Relaxed surfaces of TlSbO2 (C2/m)

Miller indices refer to the conventional cell with roughly a = 12.4 Å, b = 4.2 Å, c = 6.4 Å, beta = 105.4°. A slab's termination, or an adsorbate's site, needn't be the most stable one. Unless it was free, the lattice is the bulk crystal's, which may come from another functional.

A (100) slab (12 O, 6 Sb and 6 Tl atoms), relaxed in r2SCAN+rVV10:
24
Lattice="4.1667 0 0 0 6.4442 0 0 0 29.4965" pbc="T T F"
Tl 0 2.049 7.19
Sb 2.083 5.183 7.497
O 2.083 3.322 7.995
O 0 5.309 8.107
O 2.083 5.979 9.348
O 0 1.49 9.594
Sb 0 6.047 9.994
Tl 2.083 2.744 10.367
Tl 2.083 0.413 13.166
Sb 0 3.551 13.498
O 0 1.668 13.941
O 2.083 3.643 14.126
O 0 4.317 15.371
O 2.083 6.292 15.556
Sb 2.083 4.409 15.999
Tl 0 1.103 16.33
Tl 0 5.216 19.129
Sb 2.083 1.912 19.502
O 2.083 0.026 19.903
O 0 1.981 20.149
O 2.083 2.651 21.39
O 0 4.638 21.502
Sb 0 2.777 22
Tl 2.083 5.911 22.307

A (40-1) slab (16 O, 8 Sb and 8 Tl atoms), relaxed in r2SCAN+rVV10:
32
Lattice="4.1667 0 0 2.0834 12.7316 0 0 0 25.2726" pbc="T T F"
Sb 2.083 11.34 7.157
Tl 4.167 2.856 7.394
O 4.167 11.742 7.616
Tl 4.167 8.351 8.243
O 2.083 2.039 8.383
O 2.083 9.883 8.429
O 4.167 0.127 8.493
Sb 2.083 0.3 9.182
Sb 2.083 5.282 10.075
O 4.167 5.723 10.513
O 4.167 8.792 10.646
Tl 2.083 10.285 10.843
O 2.083 6.91 11.272
Tl 4.167 2.432 11.451
O 2.083 3.942 11.465
Sb 4.167 7.267 11.829
Sb 4.167 12.504 13.444
O 4.167 3.098 13.808
Tl 2.083 4.608 13.822
O 4.167 0.129 14.001
Tl 2.083 9.486 14.429
O 4.167 10.979 14.627
O 2.083 1.317 14.759
Sb 4.167 1.757 15.197
Sb 4.167 6.739 16.09
O 2.083 6.912 16.78
O 2.083 9.888 16.844
O 4.167 5 16.89
Tl 4.167 11.42 17.029
O 4.167 8.029 17.657
Tl 2.083 4.184 17.879
Sb 2.083 8.431 18.116

A (100) slab (16 O, 8 Sb and 8 Tl atoms), relaxed in r2SCAN+rVV10 with the first 12 atoms held:
32
Lattice="4.1667 0 0 0 6.4442 0 0 0 35.4657" pbc="T T F"
O 0 1.669 13.939
O 2.083 3.639 14.128
O 0 4.321 15.369
O 2.083 6.291 15.558
Sb 2.083 4.408 15.999
Tl 0 1.101 16.327
Tl 0 5.216 19.138
Sb 2.083 1.909 19.466
O 2.083 0.026 19.908
O 0 1.997 20.097
O 2.083 2.678 21.338
O 0 4.648 21.527
Tl 0 2.049 7.189
Sb 2.083 5.185 7.497
O 2.083 3.324 7.997
O 0 5.31 8.109
O 2.083 5.981 9.348
O 0 1.492 9.594
Sb 0 6.049 9.996
Tl 2.083 2.744 10.368
Tl 2.083 0.413 13.168
Sb 0 3.551 13.497
Sb 0 2.766 21.968
Tl 2.083 5.904 22.297
Tl 2.083 3.573 25.098
Sb 0 0.268 25.47
O 0 4.825 25.872
O 2.083 0.337 26.117
O 0 1.007 27.357
O 2.083 2.993 27.469
Sb 2.083 1.132 27.968
Tl 0 4.268 28.277
